Relaxed structures from a DFT study of cyclo[CH2CH2CHCHCH] adsorbed on Si-terminated PtSi(011) (axes b < a < c)

They can include metastable forms and reference structures, such as a clean host or a free molecule. Learned potentials proposed many of the starting structures, and made any amorphous part.

A slab (C5H7Pt48Si48), relaxed in rev-vdW-DF2 with the first 48 atoms held:
108
Lattice="13.2958 0 0 -5.9615 11.8844 0 0 0 25" pbc="T T F"
Si 6.135 1.099 6
Si 12.101 1.52 6
Si 1.321 4.07 6
Si 7.286 4.491 6
Si -3.494 7.041 6
Si 2.472 7.462 6
Si 4.988 10.012 6
Si -2.342 10.433 6
Pt 3.877 0.831 6.859
Pt 8.06 2.352 6.859
Pt -0.938 3.802 6.859
Pt 3.245 5.323 6.859
Pt 7.544 6.773 6.859
Pt -1.569 8.294 6.859
Pt 2.729 9.744 6.859
Pt 6.912 11.265 6.859
Pt 10.164 0.376 7.21
Pt 1.167 1.826 7.21
Pt 5.35 3.347 7.21
Pt 9.648 4.797 7.21
Pt 0.535 6.318 7.21
Pt 4.834 7.768 7.21
Pt -4.279 9.289 7.21
Pt 0.019 10.739 7.21
Si 7.906 0.108 8.069
Si 10.422 2.658 8.069
Si 3.091 3.079 8.069
Si 5.607 5.629 8.069
Si -1.723 6.051 8.069
Si 0.793 8.601 8.069
Si 6.758 9.022 8.069
Si -4.021 11.572 8.069
Si 4.608 0.151 9.099
Si 7.124 2.701 9.099
Si -0.206 3.122 9.099
Si 2.31 5.672 9.099
Si 8.275 6.093 9.099
Si -2.505 8.643 9.099
Si 3.461 9.065 9.099
Si 5.977 11.615 9.099
Pt 0.567 0.984 9.958
Pt 4.866 2.433 9.958
Pt 9.049 3.955 9.958
Pt 0.051 5.405 9.958
Pt 4.234 6.926 9.958
Pt 8.533 8.376 9.958
Pt -0.58 9.897 9.958
Pt 3.719 11.347 9.958
Pt 6.953 0.472 10.266
Pt 11.175 1.97 10.254
Pt 2.134 3.441 10.271
Pt 6.359 4.935 10.257
Pt -2.679 6.411 10.259
Pt 1.546 7.912 10.264
Pt 5.799 9.38 10.257
Pt -3.259 10.884 10.259
Si 2.855 1.303 11.12
Si 8.943 1.641 11.116
Si -1.969 4.269 11.124
Si 4.128 4.605 11.127
Si 6.521 7.228 11.109
Si -0.684 7.576 11.121
Si 1.696 10.213 11.121
Si 7.774 10.582 11.082
Si -0.435 1.207 12.296
Si 5.542 1.655 12.286
Si 8.061 4.194 12.294
Si 0.721 4.597 12.293
Si 3.221 7.13 12.294
Si 9.22 7.572 12.287
Si -1.574 10.138 12.277
Si 4.369 10.535 12.275
Pt 10.531 0.972 13.011
Pt 5.744 3.958 13.037
Pt 0.903 6.915 13.041
Pt 5.208 8.321 13.032
Pt -3.913 9.897 12.986
Pt 0.397 11.342 13.046
Pt 1.54 2.388 13.075
Pt 10.034 5.397 13.057
Pt 3.61 0.441 13.208
Pt 7.84 1.894 13.2
Pt -1.233 3.388 13.205
Pt 3.012 4.833 13.209
Pt 7.26 6.382 13.223
Pt -1.785 7.848 13.205
Pt 2.433 9.32 13.193
Pt 6.649 10.789 13.2
Si 1.34 0.126 14.101
Si 4.956 6.096 14.141
Si 7.516 8.684 14.105
Si 3.846 2.713 14.186
Si 9.785 3.123 14.164
Si -0.992 5.684 14.166
Si 0.158 9.088 14.17
Si 2.667 11.617 14.156
C 6.834 10.691 15.478
H 5.803 10.872 15.802
C -5.424 11.759 15.826
C 7.437 9.335 15.893
H -3.664 9.398 15.961
H 0.066 0.828 16.113
H 6.729 8.743 16.494
C -4.522 9.628 16.614
C -4.543 11.141 16.923
H -3.529 11.571 16.958
H -4.411 9.019 17.522
H -5.014 11.325 17.903

A slab (C5H7Pt48Si48), relaxed in rev-vdW-DF2 with the first 48 atoms held:
108
Lattice="13.2958 0 0 -5.9615 11.8844 0 0 0 25" pbc="T T F"
Si 6.135 1.099 6
Si 12.101 1.52 6
Si 1.321 4.07 6
Si 7.286 4.491 6
Si -3.494 7.041 6
Si 2.472 7.462 6
Si 4.988 10.012 6
Si -2.342 10.433 6
Pt 3.877 0.831 6.859
Pt 8.06 2.352 6.859
Pt -0.938 3.802 6.859
Pt 3.245 5.323 6.859
Pt 7.544 6.773 6.859
Pt -1.569 8.294 6.859
Pt 2.729 9.744 6.859
Pt 6.912 11.265 6.859
Pt 10.164 0.376 7.21
Pt 1.167 1.826 7.21
Pt 5.35 3.347 7.21
Pt 9.648 4.797 7.21
Pt 0.535 6.318 7.21
Pt 4.834 7.768 7.21
Pt -4.279 9.289 7.21
Pt 0.019 10.739 7.21
Si 7.906 0.108 8.069
Si 10.422 2.658 8.069
Si 3.091 3.079 8.069
Si 5.607 5.629 8.069
Si -1.723 6.051 8.069
Si 0.793 8.601 8.069
Si 6.758 9.022 8.069
Si -4.021 11.572 8.069
Si 4.608 0.151 9.099
Si 7.124 2.701 9.099
Si -0.206 3.122 9.099
Si 2.31 5.672 9.099
Si 8.275 6.093 9.099
Si -2.505 8.643 9.099
Si 3.461 9.065 9.099
Si 5.977 11.615 9.099
Pt 0.567 0.984 9.958
Pt 4.866 2.433 9.958
Pt 9.049 3.955 9.958
Pt 0.051 5.405 9.958
Pt 4.234 6.926 9.958
Pt 8.533 8.376 9.958
Pt -0.58 9.897 9.958
Pt 3.719 11.347 9.958
Pt -2.69 6.437 10.243
Pt 6.953 0.472 10.268
Pt 11.169 1.963 10.27
Pt 2.144 3.441 10.263
Pt 6.36 4.936 10.262
Pt 1.543 7.902 10.284
Pt 5.807 9.388 10.268
Pt -3.269 10.88 10.264
Si -1.95 4.281 11.029
Si 2.853 1.296 11.116
Si 8.934 1.635 11.131
Si 4.132 4.607 11.126
Si 6.506 7.242 11.119
Si -0.687 7.589 11.125
Si 1.697 10.213 11.129
Si 7.797 10.548 11.125
Si -0.426 1.186 12.27
Si 5.545 1.649 12.296
Si 8.03 4.193 12.301
Si 0.745 4.606 12.279
Si 3.212 7.16 12.302
Si 9.195 7.595 12.279
Si -1.571 10.134 12.295
Si 4.366 10.552 12.294
Pt 10.03 5.395 12.936
Pt 1.551 2.412 13.037
Pt 5.197 8.372 13.041
Pt -3.905 9.893 13.044
Pt 10.524 0.955 13.075
Pt -1.217 3.371 13.082
Pt 5.726 3.945 13.069
Pt 0.893 6.879 13.12
Pt 0.407 11.361 13.052
Pt 3.583 0.417 13.197
Pt 3.031 4.862 13.213
Pt 7.232 6.371 13.199
Pt -1.785 7.841 13.211
Pt 2.41 9.325 13.213
Pt 6.681 10.811 13.207
Pt 7.869 1.926 13.255
Si 9.87 3.181 14.099
Si -1.086 5.622 14.113
Si 1.3 0.161 14.165
Si 3.809 2.7 14.175
Si 4.958 6.121 14.169
Si 7.479 8.657 14.166
Si 0.133 9.083 14.168
Si 2.663 11.614 14.184
H -0.014 3.538 15.934
C 10.428 5.036 16.039
H 9.703 5.847 15.978
H 11.523 1.954 16.14
C 10.078 3.633 16.052
C -1.435 5.227 16.064
H 9.091 3.398 16.475
H -1.094 6.162 16.535
C -0.821 3.908 16.584
C 11.293 2.897 16.66
H -0.384 4.071 17.58
H 11.067 2.645 17.707

A slab (C5H7Pt48Si48), relaxed in rev-vdW-DF2 with the first 48 atoms held:
108
Lattice="13.2958 0 0 -5.9615 11.8844 0 0 0 25" pbc="T T F"
Si 6.135 1.099 6
Si 12.101 1.52 6
Si 1.321 4.07 6
Si 7.286 4.491 6
Si -3.494 7.041 6
Si 2.472 7.462 6
Si 4.988 10.012 6
Si -2.342 10.433 6
Pt 3.877 0.831 6.859
Pt 8.06 2.352 6.859
Pt -0.938 3.802 6.859
Pt 3.245 5.323 6.859
Pt 7.544 6.773 6.859
Pt -1.569 8.294 6.859
Pt 2.729 9.744 6.859
Pt 6.912 11.265 6.859
Pt 10.164 0.376 7.21
Pt 1.167 1.826 7.21
Pt 5.35 3.347 7.21
Pt 9.648 4.797 7.21
Pt 0.535 6.318 7.21
Pt 4.834 7.768 7.21
Pt -4.279 9.289 7.21
Pt 0.019 10.739 7.21
Si 7.906 0.108 8.069
Si 10.422 2.658 8.069
Si 3.091 3.079 8.069
Si 5.607 5.629 8.069
Si -1.723 6.051 8.069
Si 0.793 8.601 8.069
Si 6.758 9.022 8.069
Si -4.021 11.572 8.069
Si 4.608 0.151 9.099
Si 7.124 2.701 9.099
Si -0.206 3.122 9.099
Si 2.31 5.672 9.099
Si 8.275 6.093 9.099
Si -2.505 8.643 9.099
Si 3.461 9.065 9.099
Si 5.977 11.615 9.099
Pt 0.567 0.984 9.958
Pt 4.866 2.433 9.958
Pt 9.049 3.955 9.958
Pt 0.051 5.405 9.958
Pt 4.234 6.926 9.958
Pt 8.533 8.376 9.958
Pt -0.58 9.897 9.958
Pt 3.719 11.347 9.958
Pt 6.958 0.469 10.257
Pt 11.175 1.966 10.253
Pt 2.107 3.44 10.308
Pt 6.36 4.933 10.277
Pt -2.676 6.421 10.267
Pt 1.545 7.912 10.265
Pt 5.806 9.385 10.261
Pt -3.263 10.872 10.271
Si 2.871 1.303 11.05
Si 8.949 1.637 11.123
Si -1.976 4.273 11.11
Si 4.125 4.618 11.108
Si 6.515 7.244 11.124
Si -0.684 7.579 11.125
Si 1.701 10.212 11.117
Si 7.796 10.549 11.101
Si -0.41 1.242 12.31
Si 5.56 1.634 12.272
Si 8.048 4.194 12.297
Si 0.726 4.639 12.27
Si 3.258 7.202 12.291
Si 9.192 7.578 12.291
Si -1.57 10.108 12.27
Si 4.39 10.577 12.288
Pt 10.029 5.404 13.042
Pt 0.923 6.932 13.038
Pt 5.231 8.409 13.044
Pt 0.402 11.334 13.039
Pt 3.589 0.408 13.1
Pt 10.557 0.987 13.06
Pt 1.573 2.51 13.136
Pt 5.714 3.927 13.093
Pt -3.907 9.863 13.088
Pt 7.85 1.899 13.208
Pt -1.236 3.407 13.179
Pt 3.05 4.933 13.188
Pt 7.235 6.355 13.201
Pt -1.79 7.844 13.211
Pt 2.436 9.349 13.202
Pt 6.719 10.825 13.197
Si 1.361 0.145 14.082
Si 3.835 2.694 14.089
Si 9.789 3.151 14.165
Si -0.992 5.693 14.165
Si 4.965 6.141 14.169
Si 7.484 8.641 14.169
Si 0.156 9.081 14.169
Si 2.672 11.633 14.172
C 1.66 2.379 15.396
H 1.03 3.228 15.685
C 1.164 0.993 15.788
C 3.137 2.468 15.847
H 4.054 0.476 15.979
H 0.095 0.992 16.053
H 3.305 3.376 16.448
C 3.459 1.16 16.607
C 2.091 0.515 16.917
H -3.806 11.302 16.988
H 4.045 1.353 17.517
H 1.701 0.887 17.88

A slab (C5H7Pt48Si48), relaxed in rev-vdW-DF2 with the first 48 atoms held:
108
Lattice="13.2958 0 0 -5.9615 11.8844 0 0 0 25" pbc="T T F"
Si 6.135 1.099 6
Si 12.101 1.52 6
Si 1.321 4.07 6
Si 7.286 4.491 6
Si -3.494 7.041 6
Si 2.472 7.462 6
Si 4.988 10.012 6
Si -2.342 10.433 6
Pt 3.877 0.831 6.859
Pt 8.06 2.352 6.859
Pt -0.938 3.802 6.859
Pt 3.245 5.323 6.859
Pt 7.544 6.773 6.859
Pt -1.569 8.294 6.859
Pt 2.729 9.744 6.859
Pt 6.912 11.265 6.859
Pt 10.164 0.376 7.21
Pt 1.167 1.826 7.21
Pt 5.35 3.347 7.21
Pt 9.648 4.797 7.21
Pt 0.535 6.318 7.21
Pt 4.834 7.768 7.21
Pt -4.279 9.289 7.21
Pt 0.019 10.739 7.21
Si 7.906 0.108 8.069
Si 10.422 2.658 8.069
Si 3.091 3.079 8.069
Si 5.607 5.629 8.069
Si -1.723 6.051 8.069
Si 0.793 8.601 8.069
Si 6.758 9.022 8.069
Si -4.021 11.572 8.069
Si 4.608 0.151 9.099
Si 7.124 2.701 9.099
Si -0.206 3.122 9.099
Si 2.31 5.672 9.099
Si 8.275 6.093 9.099
Si -2.505 8.643 9.099
Si 3.461 9.065 9.099
Si 5.977 11.615 9.099
Pt 0.567 0.984 9.958
Pt 4.866 2.433 9.958
Pt 9.049 3.955 9.958
Pt 0.051 5.405 9.958
Pt 4.234 6.926 9.958
Pt 8.533 8.376 9.958
Pt -0.58 9.897 9.958
Pt 3.719 11.347 9.958
Pt 6.955 0.472 10.268
Pt 11.176 1.967 10.263
Pt 2.139 3.444 10.265
Pt 6.358 4.939 10.267
Pt -2.672 6.413 10.261
Pt 1.548 7.91 10.265
Pt 5.795 9.395 10.264
Pt -3.265 10.882 10.272
Si 2.846 1.303 11.125
Si 8.946 1.636 11.121
Si -1.966 4.269 11.117
Si 4.126 4.61 11.129
Si 6.511 7.247 11.079
Si -0.683 7.581 11.123
Si 1.699 10.212 11.121
Si 7.792 10.563 11.113
Si -0.424 1.23 12.287
Si 5.534 1.637 12.294
Si 8.058 4.175 12.28
Si 0.726 4.617 12.292
Si 3.237 7.158 12.292
Si 9.211 7.579 12.288
Si -1.584 10.136 12.287
Si 4.399 10.548 12.284
Pt 10.544 0.972 13.042
Pt 5.729 3.94 13.045
Pt 10.029 5.396 13.044
Pt 0.912 6.927 13.049
Pt 0.404 11.334 13.045
Pt 1.552 2.435 13.055
Pt 7.246 6.361 13.144
Pt 5.222 8.356 13.062
Pt -3.921 9.878 13.055
Pt 3.573 0.416 13.202
Pt 7.842 1.891 13.205
Pt -1.236 3.395 13.197
Pt 3.029 4.871 13.22
Pt -1.788 7.844 13.208
Pt 2.447 9.339 13.199
Pt 6.695 10.826 13.207
Si 4.985 6.117 14.132
Si 7.465 8.66 14.125
Si 1.29 0.172 14.157
Si 3.818 2.709 14.179
Si 9.784 3.133 14.166
Si -0.996 5.683 14.165
Si 0.159 9.087 14.158
Si 2.679 11.627 14.171
H 9.424 7.144 15.776
H 7.703 5.436 15.874
C 7.635 8.454 16.043
H 7.935 9.466 16.369
C 8.618 7.343 16.497
C 6.325 8.009 16.609
H 5.445 8.652 16.646
C 7.723 6.112 16.756
C 6.362 6.713 16.981
H 5.521 6.162 17.404
H 9.089 7.665 17.439
H 8.071 5.499 17.601
